Computed properties of Tl2TeCl4I2 (I4/m)

Tl2TeCl4I2 was modelled from Cs2TeCl4I2 (I4/m; itself a constructed crystal) by replacing Cs by Tl.

Method
The geometry is from PBEsol (VASP, 450 eV cutoff) under symmetry constraints. Values from the hybrid HSE06 (VASP) and the machine-learned potential PET-OMat-S follow a separate relaxation.

Computing times, on virtual CPUs of a shared Intel Xeon server
Method | k-points | One run
PBEsol (VASP) | 4×4×4 | 96 s on 1 CPU
r2SCAN (VASP) | 4×4×4 | 3.7 min on 1 CPU
sX-LDA (VASP) | 2×2×2 | 2.3 min on 12 CPUs
HSE06 (VASP) | 2×2×2 | 2.6 min on 6 CPUs
PET-OMat-S | n/a | under 1 s on 1 CPU
One run is the wall time to compute the 9-atom cell from scratch, at fixed geometry with those k-points, plus any analysis of its bands, orbitals and charges, which differs between methods. Semilocal runs correct the energies, forces and stresses of sX-LDA (VASP) and HSE06 (VASP) for a coarse k-mesh, and a single run's time leaves them out.

Spin-orbit coupling is left out of the properties listed below, though the crystal holds I, Te and Tl. The formation energy's elemental references include the I2 molecule. The HSE06 k-mesh is coarse, which can put its gap about 0.05 eV off.

Structure
The crystal is tetragonal (I4/m). Its primitive cell in POSCAR format:
Tl2TeCl4I2
1.0
-3.6008 3.6008 5.5144
3.6008 -3.6008 5.5144
3.6008 3.6008 -5.5144
Cl Te I Tl
4 1 2 2
Direct
0.3087 0.8296 0.1382
0.6913 0.1704 0.8618
0.1704 0.3087 0.4791
0.8296 0.6913 0.5209
0 0 0
0.7338 0.7338 0
0.2662 0.2662 0
0.25 0.75 0.5
0.75 0.25 0.5

Stability
At 0 K, PBEsol finds no imaginary vibration at the zone centre.

Properties
Band gap (eV): PBEsol gives 1.83, HSE06 gives 2.60
Formation energy (eV/atom): PBEsol gives −0.743, HSE06 gives −0.719, PET-OMat-S gives −0.856
Volume per atom (Å³): PBEsol gives 31.78, HSE06 gives 35.29, PET-OMat-S gives 36.32
Bulk modulus (GPa): PBEsol gives 14, PET-OMat-S gives 8
Harmonic-mean electron mass (m_e): PBEsol gives 0.690, HSE06 gives 0.840
Harmonic-mean hole mass (m_e): PBEsol gives 1.37, HSE06 gives 1.30

In PBEsol the gap is indirect; the valence edge is mainly Cl p and I p; the conduction edge is mainly Te p and I p.